Relaxed point defects in NaSbS2 (R-3)

Each is one defect in a periodic cell, named by the atoms that it adds and removes. Nearby atoms may have rearranged, and its site needn't be the most stable one. Unless it was free, the lattice is the bulk crystal's, which may come from another functional.

S in place of one Na atom (Na11S25Sb12, charge +2, atomic moments summing to 0.6 μB), loosely relaxed in r2SCAN:
48
Lattice="7.2007 4.1573 -6.7287 -7.2007 4.1573 -6.7287 0 8.3146 6.7287" pbc="T T T"
S -1.579 6.775 -10.471
S 2.13 7.658 -10.424
S -0.424 10.385 -10.344
Na 2.665 5.586 -8.379
Na -3.669 7.407 -8.362
Na 1.11 12.008 -8.312
S 4.135 7.589 -6.608
S -2.952 5.358 -6.467
S -1.149 12.386 -6.509
S 0.569 6.293 -6.383
S -2.209 8.973 -6.296
S 1.432 9.939 -6.335
Sb 1.972 7.788 -5.166
Na 1.236 3.814 -5.088
Sb -5.481 5.55 -5
Sb -1.895 6.914 -4.967
Na -4.601 9.734 -4.967
Sb -0.573 10.578 -5.048
Sb 0.513 14.458 -4.99
Sb 5.221 4.799 -4.855
Na 3.363 11.612 -4.912
S 3.207 5.34 -3.665
S -4.216 7.141 -3.67
S 1.055 12.611 -3.565
S -0.839 3.969 -3.243
S 4.251 9.511 -3.171
S -3.163 11.425 -3.027
Sb -0.339 2.081 -1.825
Na 4.517 6.979 -1.753
Sb -2.254 9.37 -1.811
Sb 0.489 5.884 -1.704
Sb 1.608 9.755 -1.732
Sb 5.45 10.993 -1.723
Na -1.005 13.045 -1.664
Sb -5.185 11.759 -1.63
S -3.048 5.096 -1.077
S 1.936 7.659 -0.434
S -0.536 10.477 -0.442
S 2.926 11.226 -0.35
S -1.707 6.415 -0.344
S 1.182 4.176 -0.222
S -4.055 9.425 -0.227
Na 3.731 9.246 1.502
Na -2.662 11.114 1.616
Na -0.87 4.558 1.813
S -2.094 8.942 3.708
S 1.693 9.738 3.67
S 0.523 6.19 3.776

S in place of one Na atom (Na11S25Sb12, charge -2, atomic moments summing to 0.5 μB), loosely relaxed in r2SCAN:
48
Lattice="7.2007 4.1573 -6.7287 -7.2007 4.1573 -6.7287 0 8.3146 6.7287" pbc="T T T"
S -0.566 10.362 -10.553
S -1.605 6.717 -10.41
S 2.081 7.766 -10.449
Na 2.714 5.588 -8.36
Na -3.755 7.316 -8.381
Na 1.254 11.979 -8.183
S -2.996 5.292 -6.585
S -1.054 12.316 -6.551
S -2.084 8.913 -6.473
S 4.025 7.113 -6.405
S 0.492 6.163 -6.334
S 1.535 9.752 -6.272
Sb -5.707 5.474 -5.21
Sb -1.683 6.828 -5.165
Sb 4.944 4.882 -5.101
Na -4.574 9.904 -5.11
Sb -0.513 10.426 -5.089
Na 1.094 3.636 -4.967
Sb 2.033 7.593 -5.002
Na 3.4 11.493 -4.933
Sb 0.421 14.45 -4.939
S -4.457 7.264 -3.987
S 3.128 5.169 -3.54
S 1.113 12.597 -3.545
S 4.315 9.477 -3.175
S -3.15 11.284 -3.179
S -0.986 3.993 -3.086
S -3.569 6.514 -2.283
Sb -0.418 2.103 -1.767
Na 4.561 6.941 -1.812
Na -1.127 12.792 -1.81
Sb 5.565 10.933 -1.743
Sb -5.019 11.704 -1.73
Sb 0.419 6.095 -1.529
Sb -2.112 8.755 -1.509
Sb 1.558 9.831 -1.516
S 2.192 7.702 -0.387
S 1.171 4.185 -0.151
S -0.456 10.454 -0.2
S 3.024 11.302 -0.217
S -3.975 9.439 -0.065
S -1.357 6.858 0.002
Na -1.062 4.505 1.594
Na 3.832 9.213 1.574
Na -2.666 11.192 1.69
S -2.069 8.888 3.702
S 1.617 9.732 3.686
S 0.572 6.096 3.755

S in place of one Sb atom (Na12S25Sb11, charge +1), relaxed in r2SCAN:
48
Lattice="7.2007 4.1573 -6.7287 -7.2007 4.1573 -6.7287 0 8.3146 6.7287" pbc="T T T"
S -0.53 10.489 -10.552
S 1.983 7.636 -10.51
S -1.297 6.832 -10.394
Na -3.825 7.371 -8.273
Na 1.107 12.083 -8.345
Na 2.706 5.478 -8.222
S -1.068 12.292 -6.625
S -2.976 5.309 -6.494
S 4.03 7.217 -6.415
S 1.596 9.76 -6.388
S 0.508 6.171 -6.343
S -2.134 8.852 -6.338
Sb -0.518 10.462 -5.231
Sb 5.027 5.062 -5.149
Sb -5.607 5.667 -5.102
Sb -1.701 6.756 -5.063
Sb 2.035 7.622 -5.066
Na 3.447 11.561 -5.003
Na 1.085 3.681 -4.943
Na -4.537 9.672 -4.942
S 0.472 14.596 -4.499
S 3.225 5.132 -3.583
S -4.296 6.987 -3.606
S 1.059 12.885 -3.58
S -1.152 4.007 -3.157
S 4.25 9.524 -3.172
S -3.161 11.425 -3.162
Sb -0.463 2.148 -1.803
Na 4.525 6.952 -1.822
Sb 5.549 10.973 -1.768
Sb -5.097 11.76 -1.778
Na -3.387 5.099 -1.687
Na -1.127 12.876 -1.733
Sb 0.458 6.125 -1.612
Sb -2.099 9.02 -1.636
Sb 1.682 9.786 -1.615
S -1.564 6.814 -0.36
S 2.122 7.692 -0.39
S -0.508 10.427 -0.364
S -4.031 9.371 -0.267
S 1.09 4.277 -0.207
S 2.963 11.251 -0.211
Na 3.905 9.222 1.532
Na -1.039 4.709 1.604
Na -2.659 11.025 1.556
S 0.523 6.204 3.661
S -2.139 8.914 3.718
S 1.576 9.825 3.69

Na in place of one S atom (Na13S23Sb12, charge +1), loosely relaxed in r2SCAN:
48
Lattice="7.2007 4.1573 -6.7287 -7.2007 4.1573 -6.7287 0 8.3146 6.7287" pbc="T T T"
S -1.528 6.887 -10.407
S 2.047 7.727 -10.416
Na -3.898 7.44 -8.391
Na 2.741 5.427 -8.305
Na 0.046 8.22 -8.321
Na 1.181 12.205 -8.239
S -3.043 5.396 -6.53
S 4.101 7.238 -6.512
S -2.094 8.93 -6.485
S 1.574 9.837 -6.482
S -1.087 12.366 -6.54
S 0.519 6.18 -6.36
Sb -1.741 6.859 -5.152
Sb -0.388 10.52 -5.158
Sb 5.329 4.984 -5.108
Na 1.151 3.724 -4.976
Sb -5.627 5.612 -5.027
Sb 2.229 7.501 -5.022
Na -4.559 9.684 -4.987
Na 3.446 11.547 -5.007
Sb 0.424 14.441 -5.009
S 3.333 5.37 -3.689
S -4.423 7.121 -3.614
S 1.058 12.579 -3.614
S -1.079 4.046 -3.215
S 4.261 9.495 -3.168
S -3.186 11.398 -3.195
Sb -0.475 2.171 -1.844
Na -3.36 5.117 -1.831
Sb -5.12 11.8 -1.825
Na -1.162 12.844 -1.797
Na 4.366 7.074 -1.691
Sb 5.493 11.001 -1.733
Sb 0.442 6.161 -1.592
Sb -2.118 9.062 -1.624
Sb 1.624 9.793 -1.625
S -1.606 6.825 -0.381
S 2.036 7.737 -0.301
S -0.526 10.464 -0.346
S 2.977 11.245 -0.271
S 1.068 4.295 -0.222
S -4.007 9.456 -0.2
Na -1.075 4.777 1.548
Na 3.785 9.283 1.615
Na -2.678 11.133 1.596
S 1.562 9.842 3.617
S 0.498 6.2 3.681
S -2.132 8.913 3.679

Na in place of one S atom (Na13S23Sb12, charge +3), loosely relaxed in r2SCAN:
48
Lattice="7.2007 4.1573 -6.7287 -7.2007 4.1573 -6.7287 0 8.3146 6.7287" pbc="T T T"
S -1.58 6.906 -10.505
S 2.075 7.755 -10.477
Na 2.758 5.512 -8.514
Na -3.891 7.485 -8.367
Na 0.03 8.249 -8.349
Na 1.242 12.236 -8.242
S 3.983 7.195 -6.554
S -1.068 12.428 -6.576
S -2.092 8.976 -6.474
S 1.564 9.851 -6.476
S -2.988 5.408 -6.433
S 0.415 6.22 -6.401
Sb 4.635 4.554 -5.378
Sb -5.182 5.624 -5.183
Sb -1.671 7.014 -5.055
Sb 2.089 7.612 -5.142
Na -4.533 9.744 -5.058
Sb -0.385 10.626 -5.135
Sb 0.413 14.481 -5.114
Na 0.932 3.697 -4.955
Na 3.462 11.6 -5.023
S 3.137 5.278 -3.685
S 1.057 12.646 -3.694
S -4.268 7.185 -3.624
S 4.283 9.541 -3.174
S -3.147 11.42 -3.214
S -1.115 4.091 -3.118
Sb 5.671 11.019 -1.897
Na -1.116 12.822 -1.873
Sb -0.436 2.191 -1.775
Na -3.415 5.121 -1.794
Sb -5.05 11.834 -1.826
Sb 0.341 6.091 -1.673
Na 4.35 7.111 -1.717
Sb -2.102 9.069 -1.642
Sb 1.693 9.859 -1.541
S -1.628 6.847 -0.405
S -0.505 10.493 -0.361
S 2.054 7.79 -0.349
S 1.039 4.314 -0.212
S -3.984 9.496 -0.223
S 2.931 11.502 -0.082
Na -1.155 4.8 1.46
Na 3.699 9.219 1.578
Na -2.608 11.035 1.645
S 0.583 6.223 3.635
S -2.036 8.952 3.612
S 1.594 9.894 3.671

Na in place of one S atom (Na13S23Sb12, charge -1), loosely relaxed in r2SCAN:
48
Lattice="7.2007 4.1573 -6.7287 -7.2007 4.1573 -6.7287 0 8.3146 6.7287" pbc="T T T"
S -1.617 6.75 -10.436
S 1.763 7.996 -10.36
Na 1.202 12.12 -8.452
Na 2.806 5.4 -8.3
Na -3.903 7.419 -8.34
Na -0.027 8.202 -8.246
S -1.044 12.417 -6.665
S 0.764 6.148 -6.557
S 1.605 9.881 -6.59
S -3.004 5.489 -6.526
S 4.274 7.247 -6.523
S -2.094 8.998 -6.515
Sb -0.36 10.575 -5.292
Sb 5.126 4.703 -5.182
Sb 2.276 7.43 -5.164
Na 1.111 3.745 -5.069
Sb -1.84 6.941 -5.055
Na -4.529 9.706 -5.02
Na 3.42 11.58 -5.048
Sb 0.483 14.555 -4.962
Sb -6.64 5.772 -4.724
S 3.258 5.364 -3.63
S 1.099 12.637 -3.612
S -3.744 7.484 -3.447
S -1.095 4.086 -3.262
S 4.278 9.513 -3.28
S -3.13 11.424 -3.212
Sb -0.446 2.216 -1.884
Na -3.376 5.125 -1.865
Na 4.366 7.132 -1.758
Sb -2.185 8.948 -1.816
Sb 5.489 10.994 -1.85
Sb -5.082 11.81 -1.849
Na -1.092 12.839 -1.681
Sb 0.455 6.169 -1.621
Sb 1.44 9.837 -1.49
S -1.613 6.822 -0.421
S 2.028 7.71 -0.296
S -4.016 9.438 -0.317
S 3.049 11.199 -0.298
S 1.039 4.278 -0.246
S -0.476 10.538 -0.163
Na -1.04 4.843 1.538
Na 3.796 9.212 1.538
Na -2.746 11.292 1.477
S 0.557 6.222 3.602
S -2.111 8.94 3.6
S 1.602 9.872 3.582

Na in place of one S atom (Na13S23Sb12, charge -3), relaxed in r2SCAN:
48
Lattice="7.2007 4.1573 -6.7287 -7.2007 4.1573 -6.7287 0 8.3146 6.7287" pbc="T T T"
S 1.935 7.855 -10.408
S -1.523 6.733 -10.29
Na 1.182 12.213 -8.465
Na -3.93 7.408 -8.361
Na 2.811 5.398 -8.308
Na 0.039 8.198 -8.31
S -2.871 5.374 -6.734
S 1.548 10.013 -6.748
S -1.111 12.442 -6.669
S 0.755 6.122 -6.561
S -2.154 8.96 -6.58
S 4.29 7.124 -6.441
Sb -0.323 10.593 -5.314
Sb -1.946 6.875 -5.164
Na 1.14 3.757 -5.081
Sb 5.222 4.7 -5.089
Sb 2.233 7.402 -5.102
Na -4.514 9.69 -5.066
Na 3.409 11.576 -5.035
Sb 0.438 14.55 -4.964
Sb -6.094 5.83 -4.915
S -4.144 7.113 -3.793
S 1.127 12.521 -3.655
S -1.124 4.097 -3.293
S 2.588 5.564 -3.311
S -3.121 11.422 -3.299
S 4.222 9.54 -3.146
Sb -5.075 11.774 -1.953
Sb -0.405 2.271 -1.882
Na -3.335 5.105 -1.759
Na -1.042 12.743 -1.837
Sb 0.576 6.273 -1.727
Na 4.33 7.1 -1.732
Sb 1.433 9.752 -1.679
Sb 5.508 11.059 -1.737
Sb -2.145 8.894 -1.459
S 1.011 4.273 -0.279
S 2.028 7.758 -0.301
S -0.586 10.41 -0.27
S -1.809 6.849 -0.167
S -4.179 9.568 -0.227
S 3.679 11.668 0.144
Na -2.849 11.316 1.533
Na -1.067 4.779 1.575
Na 3.819 9.279 1.571
S 0.619 6.19 3.476
S 1.591 9.935 3.501
S -2.11 8.946 3.626

Na in place of one S atom (Na13S23Sb12, charge +2, atomic moments summing to 0.4 μB), relaxed in r2SCAN:
48
Lattice="7.2007 4.1573 -6.7287 -7.2007 4.1573 -6.7287 0 8.3146 6.7287" pbc="T T T"
S 2.101 7.714 -10.452
S -1.561 6.896 -10.414
Na 2.747 5.401 -8.365
Na -3.895 7.462 -8.38
Na 0.031 8.222 -8.339
Na 1.203 12.206 -8.239
S -1.084 12.396 -6.553
S 4.01 7.194 -6.51
S 1.559 9.832 -6.459
S -3.009 5.382 -6.424
S 0.435 6.187 -6.373
S -2.094 8.93 -6.444
Sb -5.21 5.579 -5.159
Sb 5.077 4.985 -5.062
Sb 2.114 7.571 -5.076
Sb -0.383 10.595 -5.118
Na 1.087 3.683 -5.004
Sb -1.672 6.959 -5.039
Na -4.56 9.716 -5.002
Na 3.461 11.555 -5.003
Sb 0.39 14.458 -5.04
S 1.062 12.6 -3.655
S 3.171 5.333 -3.635
S -4.289 7.141 -3.601
S -1.083 4.045 -3.194
S 4.276 9.473 -3.188
S -3.174 11.403 -3.194
Na -1.14 12.83 -1.862
Sb -0.461 2.175 -1.821
Na -3.342 5.089 -1.793
Sb 5.527 10.975 -1.778
Sb -5.105 11.792 -1.826
Na 4.33 7.083 -1.684
Sb 0.438 6.156 -1.596
Sb -2.128 9.051 -1.631
Sb 1.621 9.802 -1.61
S -1.606 6.831 -0.382
S -0.537 10.476 -0.374
S 2.02 7.743 -0.296
S 2.966 11.26 -0.26
S 1.046 4.287 -0.207
S -4.01 9.455 -0.204
Na -1.096 4.808 1.512
Na 3.737 9.271 1.604
Na -2.597 10.991 1.653
S 0.522 6.188 3.675
S -2.099 8.895 3.667
S 1.58 9.849 3.654

Na in place of one Sb atom (Na13S24Sb11, charge -2), loosely relaxed in r2SCAN:
48
Lattice="7.2007 4.1573 -6.7287 -7.2007 4.1573 -6.7287 0 8.3146 6.7287" pbc="T T T"
S 2.201 7.724 -10.451
S -0.517 10.396 -10.294
S -1.804 6.771 -10.244
Na 2.636 5.525 -8.409
Na -3.75 7.42 -8.356
Na 1.094 12.051 -8.358
S 4.02 7.271 -6.625
S -2.963 5.344 -6.543
S 0.525 6.21 -6.48
S -2.151 8.938 -6.499
S 1.606 9.897 -6.466
S -0.965 12.433 -6.473
Sb -1.691 6.92 -5.244
Sb 2.125 7.63 -5.224
Na -4.503 9.683 -5.052
Sb -0.302 10.597 -5.059
Na 1.129 3.799 -4.981
Na 3.439 11.53 -4.961
Sb -5.545 5.582 -4.882
Na 0.464 14.274 -4.838
Sb 5.113 4.663 -4.735
S 3.102 5.383 -3.572
S -4.241 7.187 -3.605
S 1.135 12.082 -3.381
S -1.061 4.028 -3.236
S -3.192 11.394 -3.169
S 4.262 9.487 -3.144
Na -3.413 5.068 -1.885
Sb -0.467 2.22 -1.806
Sb 1.585 9.928 -1.753
Sb 5.513 11.025 -1.791
Sb -5.127 11.816 -1.832
Na -1.085 12.915 -1.794
Na 4.543 6.971 -1.64
Sb -2.129 8.968 -1.567
Sb 0.57 6.233 -1.479
S -1.577 6.796 -0.299
S -0.536 10.438 -0.34
S 2.945 11.254 -0.262
S 1.022 4.233 -0.218
S 2.14 7.676 -0.208
S -4.05 9.381 -0.197
Na -1.135 4.452 1.604
Na 3.848 9.25 1.575
Na -2.71 11.165 1.571
S 0.499 6.217 3.64
S -2.151 8.925 3.657
S 1.555 9.849 3.652

Sb in place of one S atom (Na12S23Sb13, charge -1), loosely relaxed in r2SCAN:
48
Lattice="7.2007 4.1573 -6.7287 -7.2007 4.1573 -6.7287 0 8.3146 6.7287" pbc="T T T"
S 2.063 7.73 -10.451
S -1.659 6.834 -10.426
S -0.541 10.432 -10.408
Na -3.817 7.379 -8.335
Na 1.07 12.052 -8.339
Na 2.821 5.512 -8.057
S -2.269 8.841 -6.604
S -2.999 5.294 -6.463
S 4.066 7.342 -6.47
S 1.622 9.836 -6.524
S -1.084 12.378 -6.535
S 0.527 6.212 -6.434
Sb -1.72 6.963 -5.247
Sb 2.068 7.696 -5.18
Na 3.686 11.423 -5.152
Sb -0.257 10.624 -5.059
Sb 0.356 14.588 -5.054
Na 1.069 3.764 -4.956
Sb -5.545 5.653 -4.979
Na -4.466 9.649 -5.028
Sb 5.057 4.856 -4.927
S 3.104 5.293 -3.595
S -4.284 7.155 -3.589
Sb 1.278 12.48 -3.518
S -1.097 3.985 -3.157
S -3.168 11.386 -3.162
S 4.26 9.489 -3.13
Sb -0.44 2.152 -1.752
Na -3.443 5.077 -1.826
Sb -5.081 11.777 -1.766
Na 4.523 6.903 -1.725
Sb -2.101 9.019 -1.651
Sb 5.545 10.957 -1.737
Na -1.178 12.907 -1.667
Sb 0.465 6.123 -1.633
Sb 1.63 9.821 -1.568
S -1.586 6.775 -0.416
S 2.086 7.683 -0.347
S -4.022 9.367 -0.258
S -0.544 10.382 -0.282
S 1.047 4.281 -0.214
S 2.965 11.205 -0.134
Na -1.051 4.571 1.639
Na 3.795 9.184 1.599
Na -2.75 11.068 1.642
S 0.52 6.208 3.692
S 1.578 9.821 3.684
S -2.104 8.914 3.757

Sb in place of one Na atom (Na11S24Sb13, charge +4), loosely relaxed in r2SCAN:
48
Lattice="7.2007 4.1573 -6.7287 -7.2007 4.1573 -6.7287 0 8.3146 6.7287" pbc="T T T"
S -1.673 6.743 -10.463
S -0.43 10.353 -10.279
S 2.388 7.797 -9.973
Na 2.623 5.326 -8.355
Na 1.106 12.159 -8.37
Na -3.841 7.402 -8.318
S 4.12 7.255 -6.737
S 1.944 9.881 -6.662
S -2.916 5.473 -6.397
S 0.591 6.284 -6.437
S -1.027 12.396 -6.434
S -2.079 9.079 -6.272
Sb -0.162 10.401 -5.283
Sb 2.24 7.623 -5.18
Sb -1.495 6.902 -5.115
Na 1.118 3.754 -5.019
Na -4.593 9.853 -4.971
Na 3.566 11.624 -4.991
Sb 0.229 14.16 -5.042
Sb 5.264 4.795 -4.909
Sb -5.418 5.524 -4.722
S 3.218 5.375 -3.761
S 0.932 12.43 -3.552
S -4.045 6.952 -3.272
S 4.185 9.492 -3.162
S -1.319 4.058 -2.979
S -3.217 11.493 -3.016
Na 4.452 7.016 -1.783
Sb 5.443 10.964 -1.751
Sb -0.497 2.083 -1.67
Sb -3.356 5.016 -1.678
Sb -2.277 9.388 -1.734
Sb -5.246 11.813 -1.672
Sb 1.577 9.77 -1.605
Na -1.11 12.964 -1.626
Sb 0.505 6.051 -1.543
S -1.773 6.555 -0.453
S 1.963 7.69 -0.278
S -0.588 10.44 -0.306
S -4.132 9.546 -0.207
S 2.915 11.214 -0.247
S 1.122 4.214 -0.147
Na 3.575 9.261 1.643
Na -2.68 11.114 1.611
Na -1.015 4.566 1.698
S 0.496 6.232 3.7
S 1.478 9.926 3.685
S -2.149 8.92 3.753

Sb in place of one Na atom (Na11S24Sb13, charge +2), loosely relaxed in r2SCAN:
48
Lattice="7.2007 4.1573 -6.7287 -7.2007 4.1573 -6.7287 0 8.3146 6.7287" pbc="T T T"
S -1.575 6.772 -10.398
S 2.144 7.666 -10.358
S -0.465 10.403 -10.335
Na 2.678 5.434 -8.319
Na -3.793 7.407 -8.302
Na 1.059 12.06 -8.336
S 4.093 7.264 -6.569
S -2.908 5.401 -6.46
S 1.664 9.871 -6.462
S -1.056 12.395 -6.452
S 0.577 6.233 -6.403
S -2.071 8.975 -6.391
Sb -1.582 6.89 -5.139
Sb 2.142 7.656 -5.123
Sb -0.4 10.499 -5.13
Na 1.135 3.757 -4.973
Na -4.508 9.694 -4.969
Sb 0.443 14.395 -4.957
Sb 5.194 4.795 -4.875
Sb -5.493 5.598 -4.883
Na 3.469 11.598 -4.943
S 3.201 5.302 -3.633
S 1.079 12.555 -3.567
S -4.183 7.103 -3.5
S 4.206 9.485 -3.134
S -3.184 11.428 -3.068
S -1.3 4.004 -2.981
Sb -3.324 5.046 -1.653
Na 4.511 6.974 -1.723
Sb -2.233 9.279 -1.734
Sb 5.499 10.938 -1.724
Sb -5.177 11.771 -1.71
Na -1.047 12.969 -1.699
Sb -0.475 2.086 -1.646
Sb 0.511 6.12 -1.555
Sb 1.616 9.786 -1.618
S -1.7 6.666 -0.414
S 1.998 7.704 -0.282
S -0.577 10.454 -0.343
S 1.092 4.251 -0.177
S -4.106 9.478 -0.236
S 2.921 11.22 -0.214
Na 3.764 9.246 1.623
Na -2.704 11.126 1.592
Na -1.025 4.579 1.69
S 0.506 6.202 3.702
S 1.504 9.896 3.72
S -2.111 8.897 3.781

Sb in place of one Na atom (Na11S24Sb13, charge +3, atomic moments summing to 0.7 μB), loosely relaxed in r2SCAN:
48
Lattice="7.2007 4.1573 -6.7287 -7.2007 4.1573 -6.7287 0 8.3146 6.7287" pbc="T T T"
S -1.628 6.744 -10.406
S -0.459 10.394 -10.33
S 2.275 7.756 -10.21
Na 2.671 5.384 -8.33
Na -3.815 7.423 -8.312
Na 1.063 12.102 -8.337
S 4.095 7.282 -6.669
S 1.732 9.88 -6.515
S -2.914 5.449 -6.427
S 0.579 6.253 -6.422
S -2.07 9.036 -6.376
S -1.013 12.431 -6.383
Sb 2.177 7.649 -5.165
Sb -1.538 6.918 -5.146
Sb -0.315 10.437 -5.147
Na 1.125 3.758 -4.994
Na -4.532 9.742 -4.962
Na 3.511 11.611 -4.96
Sb 0.312 14.235 -4.979
Sb 5.214 4.791 -4.887
Sb -5.467 5.578 -4.831
S 3.207 5.342 -3.685
S 1.035 12.501 -3.52
S -4.14 7.049 -3.402
S 4.211 9.497 -3.14
S -1.296 4.031 -3.001
S -3.2 11.436 -3.047
Na 4.5 7.004 -1.753
Sb -0.47 2.087 -1.662
Sb -3.358 5.009 -1.745
Sb -2.241 9.283 -1.727
Sb 5.492 10.964 -1.735
Sb -5.194 11.781 -1.682
Na -1.09 12.925 -1.651
Sb 1.618 9.779 -1.607
Sb 0.515 6.104 -1.549
S -1.744 6.624 -0.466
S 2.008 7.691 -0.28
S -0.576 10.412 -0.316
S 1.103 4.242 -0.168
S -4.11 9.491 -0.221
S 2.928 11.224 -0.22
Na -2.69 11.123 1.585
Na -1.032 4.589 1.673
Na 3.64 9.248 1.652
S 0.51 6.212 3.704
S 1.503 9.909 3.711
S -2.121 8.918 3.763
